Relaxed point defects in Al2SeO6 (Pnnm)

Each is one defect in a periodic cell, named by the atoms that it adds and removes. Nearby atoms may have rearranged, and its site needn't be the most stable one. Unless it was free, the lattice is the bulk crystal's, which may come from another functional.

O in place of one Se atom (Al24O73Se11, charge +2, atomic moments summing to 1.7 μB), loosely relaxed in r2SCAN:
108
Lattice="-4.4746 -4.7742 -7.9274 -4.4746 -4.7742 7.9274 -4.4746 9.5484 0" pbc="T T T"
O -7.934 3.128 -6.608
O -5.459 -3.08 -6.522
Al -8.866 4.761 -6.376
Al -6.804 -2.332 -5.376
Al -6.729 2.388 -5.434
O -5.689 -5.516 -5.281
O -5.727 -0.763 -5.179
O -7.731 0.779 -5.224
O -7.709 5.588 -5.237
Se -6.717 -4.782 -3.969
O -10.227 1.487 -4.046
O -5.85 -3.264 -3.924
O -7.639 -1.5 -3.906
O -3.092 -1.476 -3.909
Se -6.74 0.016 -3.904
O -5.833 1.517 -3.929
O -7.613 3.286 -3.944
Se -6.701 4.779 -3.931
O -5.735 -5.579 -2.657
O -10.137 -0.815 -2.724
O -5.702 3.996 -2.651
O -7.718 5.563 -2.657
O -7.738 -4.055 -2.648
O -5.718 -0.768 -2.631
O -7.738 0.792 -2.632
O -3.177 0.811 -2.614
Al -11.093 2.314 -2.586
Al -6.716 -2.394 -2.415
Al -6.716 2.397 -2.413
Al -6.696 7.175 -2.416
O -8.355 -6.686 -1.643
Al -9.028 -4.764 -1.564
Al -4.483 -4.772 -1.514
Al -8.978 -0.02 -1.516
Al -4.466 0.006 -1.501
Al -4.463 4.783 -1.521
O -10.004 -3.206 -1.292
O -5.491 -3.169 -1.286
O -7.966 -1.648 -1.286
O -3.454 -1.598 -1.287
O -10.019 1.593 -1.297
O -5.457 1.618 -1.294
O -7.974 3.162 -1.295
O -3.417 3.183 -1.281
O -5.464 6.402 -1.286
O -5.416 -5.654 -0.01
O -8.157 -3.984 0.004
Se -8.98 -2.405 -0.009
Se -4.472 -2.384 -0.003
O -9.875 -0.905 -0.015
O -5.361 -0.873 0.004
O -0.816 -0.822 -0.027
O -12.561 0.557 -0.026
O -8.108 0.874 -0.009
O -3.544 0.89 0.004
Se -8.992 2.389 -0.01
Se -4.456 2.387 0.001
O -5.343 3.895 -0.015
O -8.063 5.65 -0.008
O -3.553 5.642 -0.01
Se -4.424 7.154 -0.01
O -9.877 -5.807 0.252
O -9.106 -6.924 0.63
O -9.998 -3.156 1.313
O -5.484 -3.164 1.29
O -7.964 -1.635 1.272
O -3.453 -1.603 1.28
O -10.015 1.606 1.279
O -5.477 1.601 1.271
O -7.972 3.161 1.271
O -3.46 3.176 1.306
O -5.467 6.394 1.255
O -8.023 -6.283 1.441
Al -4.472 -4.769 1.497
Al -8.991 -0.012 1.494
Al -4.471 0 1.505
Al -4.446 4.785 1.499
Al -9.009 -4.664 1.651
Al -6.705 -2.367 2.412
Al -6.723 2.379 2.388
Al -6.692 7.157 2.395
Al -11.134 2.367 2.527
O -7.743 0.786 2.617
O -5.677 3.967 2.609
O -7.687 5.54 2.627
O -5.722 -5.539 2.657
O -7.714 -3.958 2.717
O -10.189 -0.774 2.686
O -5.715 -0.769 2.657
O -3.243 0.789 2.671
O -7.643 -1.489 3.908
O -3.105 -1.535 3.912
Se -6.758 0.03 3.907
O -5.826 1.503 3.922
O -7.582 3.26 3.911
Se -6.648 4.74 3.881
Se -6.672 -4.747 3.991
O -5.799 -3.223 3.964
O -10.274 1.516 3.994
O -5.778 -0.74 5.242
O -7.753 0.793 5.205
O -7.615 5.507 5.17
O -5.645 -5.494 5.28
Al -6.798 -2.301 5.374
Al -6.696 2.369 5.422
O -4.9 -2.829 6.265
Al -8.755 4.725 6.322
O -7.899 3.104 6.59

O in place of one Se atom (Al24O73Se11, charge -2), loosely relaxed in r2SCAN:
108
Lattice="-4.4746 -4.7742 -7.9274 -4.4746 -4.7742 7.9274 -4.4746 9.5484 0" pbc="T T T"
O -5.529 -3.216 -6.603
O -7.953 3.156 -6.635
Al -4.473 -4.678 -6.497
Al -6.676 -2.386 -5.525
Al -6.715 2.387 -5.497
O -5.693 -5.54 -5.27
O -5.707 -0.776 -5.252
O -7.726 0.781 -5.267
O -7.722 5.552 -5.25
Se -6.713 -4.775 -3.97
O -7.613 -1.508 -3.974
Se -6.709 -0.01 -3.978
O -10.289 1.507 -3.966
O -5.827 1.508 -3.969
O -7.602 3.267 -3.968
Se -6.72 4.784 -3.977
O -5.827 -3.262 -3.949
O -3.123 -1.508 -3.944
O -5.69 -5.56 -2.682
O -7.733 -4.006 -2.672
O -10.176 -0.782 -2.671
O -5.707 -0.781 -2.667
O -7.724 0.78 -2.678
O -3.261 0.788 -2.678
O -5.702 3.994 -2.679
O -7.719 5.556 -2.666
Al -6.733 -2.399 -2.46
Al -6.714 2.388 -2.465
Al -6.693 7.175 -2.459
Al -6.753 -7.161 -2.411
Al -4.479 -4.776 -1.526
Al -8.946 -0.005 -1.519
Al -4.473 0.003 -1.526
Al -4.482 4.778 -1.519
Al -8.95 -4.868 -1.448
O -7.905 -6.33 -1.343
O -9.949 -3.16 -1.304
O -5.486 -3.166 -1.301
O -7.935 -1.596 -1.304
O -3.467 -1.607 -1.3
O -9.942 1.605 -1.305
O -5.495 1.607 -1.301
O -7.932 3.168 -1.3
O -3.485 3.169 -1.305
O -5.493 6.368 -1.304
O -8.968 -7.16 -0.011
O -5.356 -5.651 -0.005
O -9.891 -5.546 -0.008
O -8.015 -3.86 -0.005
Se -8.948 -2.402 -0.004
Se -4.477 -2.386 -0.006
O -9.834 -0.88 -0.006
O -5.37 -0.879 -0.005
O -0.941 -0.921 -0.005
O -12.486 0.757 -0.007
O -8.047 0.881 -0.006
O -3.6 0.879 -0.005
Se -8.953 2.384 -0.005
Se -4.478 2.393 -0.005
O -5.383 3.894 -0.005
O -8.059 5.655 -0.005
O -3.593 5.651 -0.006
Se -4.48 7.173 -0.005
O -7.903 -6.329 1.334
O -9.951 -3.16 1.292
O -5.485 -3.166 1.29
O -7.936 -1.596 1.294
O -3.468 -1.607 1.29
O -9.942 1.606 1.294
O -5.495 1.607 1.29
O -7.932 3.168 1.291
O -3.485 3.169 1.294
O -5.494 6.368 1.293
Al -8.948 -4.871 1.434
Al -4.48 -4.777 1.516
Al -8.948 -0.004 1.508
Al -4.474 0.003 1.516
Al -4.481 4.778 1.508
Al -6.755 -7.16 2.401
Al -6.733 -2.4 2.45
Al -6.694 7.174 2.448
Al -6.714 2.387 2.454
O -5.689 -5.56 2.674
O -7.733 -4.005 2.663
O -10.177 -0.781 2.66
O -5.709 -0.781 2.656
O -7.725 0.78 2.667
O -3.263 0.788 2.67
O -5.703 3.994 2.667
O -7.719 5.556 2.655
O -5.824 -3.258 3.94
O -3.125 -1.512 3.935
Se -6.71 -4.771 3.959
O -7.612 -1.506 3.962
Se -6.709 -0.007 3.966
O -10.29 1.508 3.953
O -5.825 1.509 3.957
O -7.601 3.266 3.958
Se -6.718 4.784 3.966
O -5.708 -0.776 5.239
O -7.72 5.552 5.239
O -5.693 -5.539 5.26
O -7.726 0.781 5.257
Al -6.675 -2.385 5.514
Al -6.714 2.387 5.486
Al -4.47 -4.68 6.485
O -5.525 -3.214 6.594
O -7.953 3.156 6.624

O in place of one Se atom (Al24O73Se11, charge -4, atomic moments summing to 1.8 μB), loosely relaxed in r2SCAN:
108
Lattice="-4.4746 -4.7742 -7.9274 -4.4746 -4.7742 7.9274 -4.4746 9.5484 0" pbc="T T T"
O -5.501 -3.183 -6.595
O -7.943 3.162 -6.629
Al -4.466 -4.64 -6.51
Al -6.664 -2.389 -5.534
Al -6.707 2.384 -5.494
O -5.669 -5.528 -5.25
O -7.724 0.785 -5.262
O -7.7 5.558 -5.252
O -5.704 -0.775 -5.238
Se -6.711 -4.773 -3.964
O -5.833 -3.257 -3.956
O -7.617 -1.507 -3.973
Se -6.7 -0.016 -3.968
O -10.282 1.51 -3.955
O -5.833 1.513 -3.962
O -7.597 3.264 -3.967
Se -6.722 4.789 -3.971
O -3.106 -1.524 -3.931
O -5.682 -5.571 -2.68
O -7.754 -4.015 -2.68
O -10.175 -0.783 -2.665
O -5.721 -0.783 -2.657
O -7.728 0.778 -2.674
O -3.331 0.786 -2.731
O -5.704 3.994 -2.671
O -7.715 5.552 -2.667
Al -6.731 -2.418 -2.456
Al -2.222 -2.355 -2.452
Al -6.715 2.385 -2.46
Al -6.763 -7.155 -2.391
Al -4.486 -4.771 -1.502
Al -8.945 -0.012 -1.513
Al -4.462 -0.005 -1.508
Al -4.487 4.791 -1.514
Al -8.953 -4.905 -1.423
O -5.523 -3.227 -1.37
O -3.425 -1.546 -1.357
O -7.924 -6.359 -1.337
O -9.956 -3.164 -1.298
O -7.94 -1.6 -1.308
O -9.946 1.585 -1.298
O -5.489 1.628 -1.3
O -7.942 3.144 -1.305
O -3.495 3.194 -1.309
O -5.496 6.372 -1.297
O -8.963 -7.153 0.005
O -5.381 -5.695 -0.001
O -9.857 -5.549 0.033
O -8.007 -3.853 -0.01
Se -8.947 -2.41 0
Se -4.474 -2.387 0
O -9.833 -0.884 0
O -0.944 -0.923 0.01
O -5.374 -0.752 0.001
O -12.514 0.768 -0.032
O -8.045 0.869 -0.004
O -3.57 0.924 0
Se -8.957 2.373 0.003
Se -4.469 2.405 -0.003
O -5.381 3.908 0.004
O -8.049 5.528 -0.001
O -3.592 5.659 0
Se -4.477 7.186 0
O -9.941 -3.16 1.3
O -7.929 -1.596 1.296
O -9.929 1.582 1.309
O -5.483 1.633 1.305
O -7.935 3.148 1.3
O -3.478 3.192 1.298
O -5.484 6.376 1.308
O -7.751 -6.218 1.448
O -5.525 -3.227 1.357
O -3.427 -1.545 1.369
Al -8.887 -4.907 1.455
Al -4.487 -4.767 1.508
Al -8.938 -0.015 1.513
Al -4.463 -0.001 1.501
Al -4.48 4.788 1.513
Al -6.709 -7.135 2.433
Al -6.726 -2.417 2.453
Al -2.217 -2.353 2.455
Al -6.71 2.392 2.46
O -5.618 -5.558 2.73
O -7.752 -3.98 2.688
O -10.168 -0.789 2.668
O -5.708 -0.776 2.667
O -7.72 0.783 2.67
O -3.266 0.8 2.678
O -5.696 3.998 2.674
O -7.703 5.56 2.657
O -5.844 -3.25 3.932
Se -6.711 -4.775 3.964
O -7.627 -1.496 3.961
O -3.116 -1.514 3.953
Se -6.703 -0.012 3.971
O -10.272 1.498 3.966
O -5.827 1.512 3.967
O -7.591 3.264 3.962
Se -6.724 4.794 3.968
O -5.67 -5.565 5.241
O -7.72 5.553 5.237
O -5.724 -0.781 5.252
O -7.731 0.791 5.259
Al -6.716 -2.411 5.493
Al -6.717 2.392 5.494
Al -4.533 -4.636 6.477
O -5.675 -3.328 6.481
O -7.958 3.159 6.627

O in place of one Se atom (Al24O73Se11, charge +1, atomic moments summing to 0.8 μB), loosely relaxed in r2SCAN:
108
Lattice="-4.4746 -4.7742 -7.9274 -4.4746 -4.7742 7.9274 -4.4746 9.5484 0" pbc="T T T"
O -7.928 3.162 -6.637
O -5.449 -3.097 -6.543
Al -8.874 4.762 -6.428
Al -6.799 -2.337 -5.385
Al -6.735 2.393 -5.45
O -5.682 -5.51 -5.287
O -5.731 -0.766 -5.184
O -7.736 0.785 -5.232
O -7.715 5.575 -5.237
Se -6.715 -4.786 -3.977
O -10.274 1.496 -4.014
O -7.615 3.277 -3.95
O -5.849 -3.26 -3.935
O -7.642 -1.499 -3.912
O -3.09 -1.483 -3.917
Se -6.741 0.016 -3.911
O -5.834 1.515 -3.938
Se -6.709 4.775 -3.938
O -5.759 -5.585 -2.652
O -7.738 -4.049 -2.657
O -10.153 -0.811 -2.712
O -5.699 3.995 -2.658
O -7.723 5.558 -2.663
O -5.717 -0.768 -2.639
O -7.737 0.792 -2.638
O -3.152 0.814 -2.615
Al -11.222 2.328 -2.524
Al -6.724 -2.4 -2.424
Al -2.22 -2.369 -2.427
Al -6.711 2.398 -2.42
O -8.344 -6.667 -1.584
Al -8.981 -4.838 -1.546
Al -4.492 -4.781 -1.522
Al -8.986 -0.014 -1.522
Al -4.452 0.01 -1.517
Al -4.451 4.779 -1.525
O -9.993 -3.222 -1.293
O -5.494 -3.172 -1.297
O -7.967 -1.646 -1.291
O -3.462 -1.603 -1.301
O -10.004 1.603 -1.31
O -5.447 1.618 -1.305
O -7.967 3.163 -1.3
O -3.396 3.175 -1.287
O -5.471 6.391 -1.303
O -5.415 -5.658 -0.014
O -8.137 -3.987 0.011
Se -8.978 -2.421 -0.019
Se -4.474 -2.388 -0.01
O -9.869 -0.91 -0.016
O -5.358 -0.872 -0.009
O -0.884 -0.859 -0.016
O -12.373 0.685 0.015
O -8.101 0.869 -0.018
O -3.538 0.886 0
Se -8.991 2.383 -0.017
Se -4.44 2.391 -0.011
O -5.335 3.895 -0.025
O -8.065 5.647 -0.018
O -3.564 5.663 -0.013
Se -4.467 7.171 -0.023
O -9.87 -5.802 0.266
O -9.09 -6.931 0.615
O -10.001 -3.162 1.308
O -5.491 -3.167 1.274
O -7.964 -1.643 1.273
O -3.461 -1.606 1.273
O -9.984 1.603 1.29
O -5.469 1.608 1.265
O -7.962 3.161 1.263
O -3.454 3.182 1.304
O -5.471 6.396 1.269
O -8.02 -6.287 1.462
Al -4.474 -4.774 1.491
Al -8.976 -0.018 1.494
Al -4.473 0 1.5
Al -4.458 4.792 1.494
Al -9.004 -4.672 1.646
Al -6.706 -2.378 2.426
Al -6.718 2.383 2.397
Al -6.7 7.161 2.407
Al -11.137 2.355 2.511
O -5.724 -5.554 2.644
O -5.71 -0.77 2.649
O -7.738 0.778 2.622
O -5.683 3.98 2.616
O -7.703 5.542 2.626
O -7.724 -3.968 2.715
O -10.187 -0.779 2.68
O -3.239 0.794 2.657
O -5.785 -3.244 3.911
O -7.608 -1.503 3.937
O -3.12 -1.519 3.882
Se -6.745 0.021 3.92
O -5.83 1.507 3.923
O -7.592 3.254 3.912
Se -6.68 4.747 3.9
Se -6.662 -4.751 3.986
O -10.278 1.509 3.988
O -5.748 -0.724 5.233
O -7.749 0.797 5.215
O -7.664 5.497 5.182
O -5.645 -5.501 5.278
Al -6.649 -2.336 5.427
Al -6.71 2.379 5.439
O -5.019 -2.876 6.373
Al -8.823 4.817 6.412
O -7.915 3.162 6.616

O in place of one Se atom (Al24O73Se11, charge -3, atomic moments summing to 0.9 μB), loosely relaxed in r2SCAN:
108
Lattice="-4.4746 -4.7742 -7.9274 -4.4746 -4.7742 7.9274 -4.4746 9.5484 0" pbc="T T T"
O -7.963 3.155 -6.632
Al -4.535 -4.64 -6.484
O -5.679 -3.332 -6.486
Al -6.709 -2.407 -5.498
Al -6.72 2.391 -5.504
O -5.692 -5.569 -5.26
O -5.722 -0.78 -5.255
O -7.732 0.787 -5.267
O -7.726 5.55 -5.24
Se -6.713 -4.773 -3.969
O -7.624 -1.496 -3.967
Se -6.707 -0.008 -3.983
O -10.278 1.497 -3.971
O -5.825 1.511 -3.973
O -7.596 3.264 -3.967
Se -6.722 4.788 -3.98
O -5.837 -3.252 -3.921
O -3.123 -1.512 -3.941
O -5.624 -5.55 -2.735
O -7.736 -3.978 -2.679
O -10.171 -0.787 -2.671
O -5.708 -0.78 -2.668
O -7.72 0.783 -2.678
O -3.262 0.788 -2.68
O -5.696 3.995 -2.682
O -7.705 5.562 -2.657
Al -6.737 -2.403 -2.459
Al -6.71 2.39 -2.47
Al -6.683 7.18 -2.46
Al -6.719 -7.141 -2.44
O -7.749 -6.215 -1.452
Al -8.89 -4.906 -1.456
Al -4.48 -4.774 -1.535
Al -8.94 -0.009 -1.518
Al -4.473 0.004 -1.527
Al -4.48 4.78 -1.516
O -9.94 -3.156 -1.306
O -5.484 -3.165 -1.296
O -7.927 -1.59 -1.299
O -3.468 -1.607 -1.302
O -9.924 1.602 -1.315
O -5.497 1.608 -1.304
O -7.923 3.17 -1.3
O -3.486 3.169 -1.301
O -5.488 6.368 -1.31
O -8.954 -7.157 -0.005
O -5.345 -5.65 -0.007
O -9.86 -5.547 -0.039
O -8.003 -3.845 0.005
Se -8.953 -2.407 -0.006
Se -4.476 -2.387 -0.005
O -9.833 -0.876 -0.006
O -5.371 -0.881 -0.006
O -0.951 -0.929 -0.016
O -12.514 0.769 0.029
O -8.041 0.88 -0.002
O -3.609 0.876 -0.004
Se -8.951 2.383 -0.01
Se -4.478 2.392 -0.001
O -5.388 3.894 -0.009
O -8.056 5.655 -0.005
O -3.596 5.65 -0.005
Se -4.476 7.181 -0.004
O -7.927 -6.359 1.328
O -9.955 -3.16 1.292
O -5.486 -3.167 1.291
O -7.94 -1.594 1.299
O -3.469 -1.609 1.285
O -9.942 1.605 1.29
O -5.504 1.604 1.289
O -7.931 3.165 1.293
O -3.504 3.172 1.304
O -5.501 6.363 1.288
Al -8.957 -4.902 1.412
Al -4.48 -4.778 1.515
Al -8.948 -0.006 1.506
Al -4.473 0 1.524
Al -4.489 4.783 1.507
Al -6.773 -7.161 2.385
Al -6.69 7.177 2.448
Al -6.744 -2.406 2.45
Al -6.718 2.384 2.459
O -5.722 -0.787 2.647
O -5.69 -5.562 2.669
O -7.739 -4.013 2.66
O -10.178 -0.78 2.656
O -7.731 0.779 2.671
O -3.328 0.776 2.724
O -5.708 3.991 2.667
O -7.721 5.554 2.656
O -5.829 -3.261 3.93
O -3.115 -1.521 3.909
O -10.287 1.509 3.947
Se -6.713 -4.774 3.959
O -7.615 -1.509 3.969
Se -6.706 -0.014 3.97
O -5.833 1.51 3.956
O -7.603 3.264 3.962
Se -6.721 4.783 3.972
O -5.701 -0.775 5.23
O -7.706 5.555 5.244
O -5.687 -5.534 5.257
O -7.725 0.78 5.261
Al -6.656 -2.387 5.53
Al -6.71 2.384 5.494
Al -4.468 -4.643 6.508
O -5.502 -3.186 6.589
O -7.948 3.159 6.625

O in place of one Se atom (Al24O73Se11, charge +3, atomic moments summing to 0.9 μB), loosely relaxed in r2SCAN:
108
Lattice="-4.4746 -4.7742 -7.9274 -4.4746 -4.7742 7.9274 -4.4746 9.5484 0" pbc="T T T"
O -7.929 3.152 -6.606
O -4.84 -2.79 -6.216
Al -8.758 4.695 -6.075
Al -6.789 -2.302 -5.37
Al -6.688 2.379 -5.428
O -5.682 -5.529 -5.254
O -5.769 -0.734 -5.252
O -7.746 0.802 -5.213
O -7.547 5.545 -5.178
Se -6.722 -4.746 -3.969
O -5.803 -3.246 -3.973
O -10.26 1.518 -4.001
O -7.631 -1.482 -3.912
O -3.106 -1.539 -3.948
Se -6.745 0.037 -3.914
O -5.822 1.515 -3.928
O -7.569 3.294 -3.939
Se -6.585 4.745 -3.873
O -5.725 -5.528 -2.66
O -7.727 -3.947 -2.707
O -10.171 -0.77 -2.684
O -5.705 -0.766 -2.668
O -3.246 0.79 -2.695
O -7.733 0.793 -2.628
O -5.647 3.951 -2.616
O -7.659 5.539 -2.644
Al -11.105 2.384 -2.524
Al -6.699 -2.356 -2.41
Al -6.71 2.373 -2.39
Al -6.693 7.149 -2.406
Al -9.017 -4.666 -1.636
Al -8.969 -0.001 -1.497
Al -4.462 -0.002 -1.516
Al -8.931 4.785 -1.508
Al -4.416 4.763 -1.509
O -7.969 -6.275 -1.399
O -5.472 -3.163 -1.303
O -10.011 -3.145 -1.31
O -7.965 -1.631 -1.275
O -3.447 -1.607 -1.295
O -9.997 1.611 -1.282
O -5.456 1.603 -1.277
O -7.955 3.168 -1.285
O -3.433 3.169 -1.312
O -5.445 6.365 -1.264
O -9.08 -6.971 -0.671
O -9.865 -5.869 -0.255
O -5.394 -5.652 0
O -8.179 -3.984 -0.009
Se -8.99 -2.392 0
Se -4.468 -2.384 -0.005
O -1.085 -0.979 -0.022
O -9.872 -0.884 0.008
O -5.352 -0.873 -0.015
O -8.082 0.883 0.001
O -3.525 0.886 -0.014
Se -8.969 2.396 0
Se -4.436 2.383 -0.006
O -5.312 3.898 0.009
O -3.505 5.642 0.006
O -8.048 5.657 -0.001
Se -4.419 7.096 0.009
O -0.212 0.179 0.114
O -10.016 -3.186 1.283
O -5.486 -3.168 1.272
O -7.964 -1.642 1.271
O -3.455 -1.604 1.287
O -10.002 1.598 1.284
O -5.441 1.62 1.283
O -7.957 3.171 1.289
O -3.393 3.175 1.278
O -5.447 6.367 1.29
Al -4.468 -4.763 1.503
Al -8.95 -0.009 1.501
Al -4.463 0.004 1.492
Al -4.44 4.755 1.529
O -8.314 -6.656 1.632
Al -9.035 -4.743 1.553
Al -6.707 -2.378 2.394
Al -6.703 2.397 2.402
Al -6.712 7.159 2.419
O -5.727 -5.56 2.641
O -7.751 -4.036 2.628
O -5.713 -0.759 2.624
O -7.729 0.807 2.627
O -3.185 0.808 2.618
Al -11.025 2.338 2.588
O -10.112 -0.806 2.716
O -5.686 3.988 2.653
O -7.705 5.56 2.671
Se -6.748 -4.771 3.929
O -5.855 -3.269 3.899
O -7.63 -1.475 3.891
O -3.115 -1.484 3.931
Se -6.723 0.04 3.897
O -5.825 1.54 3.922
Se -6.666 4.774 3.928
O -7.613 3.306 3.962
O -10.183 1.497 4.056
O -5.714 -5.533 5.237
O -5.722 -0.743 5.172
O -7.723 0.796 5.226
Al -6.808 -2.315 5.343
O -7.666 5.604 5.268
Al -6.729 2.404 5.436
Al -8.903 4.761 6.203
O -5.382 -3.035 6.345
O -7.962 3.196 6.639

Al in place of one O atom (Al25O71Se12, charge +1), loosely relaxed in r2SCAN:
108
Lattice="-4.4746 -4.7742 -7.9274 -4.4746 -4.7742 7.9274 -4.4746 9.5484 0" pbc="T T T"
O -7.821 3.415 -6.684
O -5.492 -3.218 -6.582
Al -4.672 -4.772 -6.182
Al -6.725 -2.399 -5.471
Al -6.652 2.394 -5.44
O -5.718 -0.792 -5.253
O -7.709 0.828 -5.27
O -5.791 -5.62 -5.178
O -7.853 5.531 -5.166
O -7.619 -1.491 -3.957
O -3.215 -1.518 -3.991
Se -6.708 0.003 -3.963
O -10.33 1.512 -3.963
O -5.8 1.501 -3.954
O -7.594 3.251 -3.96
Se -6.798 -4.787 -3.899
O -5.861 -3.299 -3.934
Se -6.713 4.763 -3.946
O -10.128 -0.825 -2.723
O -5.728 -0.758 -2.656
O -7.728 0.814 -2.683
O -3.282 0.784 -2.699
O -5.694 4.03 -2.653
O -5.741 -5.581 -2.649
O -7.768 -3.989 -2.641
O -7.725 5.557 -2.649
Al -6.765 -7.21 -2.472
Al -2.321 -2.385 -2.467
Al -6.718 -2.379 -2.445
Al -6.698 2.403 -2.443
Al -8.961 -4.851 -1.502
Al -4.518 -4.721 -1.503
Al -8.872 0.001 -1.526
Al -4.49 0.038 -1.51
Al -4.45 4.822 -1.522
O -7.926 3.226 -1.351
O -7.91 -6.381 -1.335
O -9.974 -3.206 -1.28
O -5.474 -3.096 -1.307
O -7.973 -1.656 -1.285
O -3.461 -1.546 -1.295
O -10.386 1.194 -1.304
O -5.48 1.658 -1.287
O -3.45 3.207 -1.298
O -5.422 6.515 -1.315
Se -8.815 -7.278 -0.001
O -9.787 -5.787 -0.002
O -5.33 -5.397 -0.001
O -8.05 -3.964 -0.002
Se -8.927 -2.484 -0.001
Se -4.465 -2.337 -0.002
O -9.863 -0.954 -0.001
O -5.369 -0.834 -0.001
O -0.808 -0.705 -0.002
Al -11.175 0.213 0.001
O -8.038 0.715 -0.002
O -3.577 0.925 -0.002
Se -4.456 2.434 -0.001
Se -8.878 2.511 -0.002
O -5.323 3.982 -0.002
O -7.989 5.767 -0.002
O -3.543 5.789 -0.002
Se -4.468 7.264 -0.003
O -7.91 -6.381 1.332
O -9.973 -3.206 1.277
O -5.474 -3.096 1.304
O -7.973 -1.656 1.282
O -3.461 -1.546 1.292
O -10.382 1.197 1.302
O -5.481 1.658 1.283
O -7.927 3.224 1.348
O -3.451 3.207 1.295
O -5.42 6.516 1.311
Al -8.961 -4.851 1.499
Al -4.517 -4.721 1.5
Al -8.871 0.001 1.523
Al -4.49 0.038 1.507
Al -4.45 4.823 1.518
Al -6.718 -2.379 2.442
Al -6.699 2.403 2.44
Al -6.765 -7.209 2.469
Al -2.32 -2.385 2.464
O -5.741 -5.581 2.646
O -7.769 -3.988 2.638
O -5.694 4.03 2.649
O -7.724 5.557 2.645
O -10.129 -0.824 2.719
O -5.727 -0.758 2.653
O -7.728 0.814 2.68
O -3.282 0.784 2.697
Se -6.798 -4.787 3.896
O -5.861 -3.298 3.932
Se -6.712 4.762 3.943
O -7.619 -1.491 3.954
O -3.215 -1.518 3.988
Se -6.707 0.003 3.96
O -10.33 1.513 3.96
O -5.799 1.5 3.951
O -7.594 3.251 3.956
O -5.791 -5.62 5.174
O -7.854 5.531 5.16
O -5.718 -0.792 5.25
O -7.708 0.827 5.266
Al -6.653 2.394 5.436
Al -6.724 -2.399 5.468
Al -4.671 -4.773 6.178
O -5.491 -3.218 6.579
O -7.823 3.412 6.678

Al in place of one O atom (Al25O71Se12, charge +3), loosely relaxed in r2SCAN:
108
Lattice="-4.4746 -4.7742 -7.9274 -4.4746 -4.7742 7.9274 -4.4746 9.5484 0" pbc="T T T"
O -7.967 3.135 -6.602
O -5.53 -3.257 -6.531
Al -8.922 4.733 -6.393
Al -6.754 -2.398 -5.473
Al -6.761 2.391 -5.462
O -7.726 0.758 -5.254
O -5.675 -5.576 -5.184
O -5.717 -0.813 -5.234
O -7.651 5.576 -5.245
Se -6.714 -4.776 -3.988
O -3.116 -1.574 -4.002
Se -6.747 0 -3.952
O -5.827 1.49 -3.977
Se -6.648 4.742 -3.953
O -5.848 -3.27 -3.923
O -7.638 -1.51 -3.95
O -10.3 1.491 -3.934
O -7.608 3.278 -3.936
O -10.205 -0.798 -2.658
O -5.719 -0.786 -2.661
O -3.275 0.742 -2.66
O -7.737 0.784 -2.663
O -7.659 5.583 -2.696
O -5.697 3.96 -2.646
O -5.702 -5.492 -2.52
O -7.701 -4.014 -2.51
Al -6.725 -2.334 -2.486
Al -11.231 2.337 -2.465
Al -6.684 2.357 -2.439
Al -6.668 7.158 -2.397
Al -9.239 -4.842 -1.474
Al -8.981 0.01 -1.539
Al -4.504 -0.018 -1.491
Al -4.472 4.745 -1.478
Al -8.691 4.781 -1.536
O -7.809 -6.186 -1.309
O -5.573 -3.276 -1.258
O -9.978 -3.154 -1.276
O -3.526 -1.666 -1.297
O -7.947 -1.606 -1.293
O -9.969 1.637 -1.284
O -5.498 1.573 -1.277
O -3.473 3.129 -1.271
O -7.917 3.154 -1.258
O -5.505 6.336 -1.257
Al -6.724 -4.755 -0.993
O -5.41 -5.584 0.007
O -8.04 -3.944 0.025
Se -8.973 -2.334 -0.025
O -9.857 -0.851 -0.016
O -5.395 -0.926 0.016
O -0.95 -0.939 0.03
O -12.545 0.727 0.029
O -3.605 0.843 0.032
O -8.064 0.872 0.001
Se -8.942 2.356 0.001
Se -4.49 2.362 0.018
O -5.388 3.863 0.012
O -3.591 5.629 0.023
O -8.039 5.653 0.023
Se -4.498 7.132 0.019
O -9.892 -5.581 0.086
Se -4.449 -2.381 0.068
Se -8.91 -7.221 0.208
O -5.498 -3.2 1.304
O -10 -3.089 1.26
O -7.949 -1.628 1.268
O -3.472 -1.614 1.337
O -9.993 1.618 1.27
O -5.514 1.587 1.309
O -3.492 3.138 1.315
O -7.989 3.168 1.287
O -5.498 6.347 1.32
Al -9.185 -4.65 1.544
Al -8.955 -0.018 1.511
Al -4.521 -0.002 1.548
Al -4.498 4.748 1.524
Al -8.929 4.779 1.576
Al -6.75 -2.411 2.466
Al -6.721 2.373 2.465
Al -6.686 7.132 2.468
O -5.728 -5.577 2.644
O -7.766 -4.077 2.618
Al -10.977 2.301 2.632
O -10.162 -0.804 2.675
O -5.747 -0.807 2.669
O -7.761 0.776 2.662
O -3.295 0.766 2.741
O -5.73 3.979 2.684
O -7.734 5.559 2.699
O -7.661 -1.539 3.949
Se -6.757 -4.8 3.973
O -5.871 -3.301 3.958
O -3.114 -1.503 3.998
Se -6.775 -0.028 3.951
O -10.178 1.457 4.031
O -5.853 1.467 3.981
O -7.639 3.255 3.962
Se -6.729 4.753 3.982
O -5.758 -0.842 5.228
O -5.73 -5.555 5.272
O -7.737 0.742 5.276
O -7.746 5.542 5.275
Al -6.726 -2.428 5.519
Al -6.769 2.372 5.476
Al -8.951 4.767 6.472
O -7.977 3.127 6.642
O -5.393 -3.087 6.696
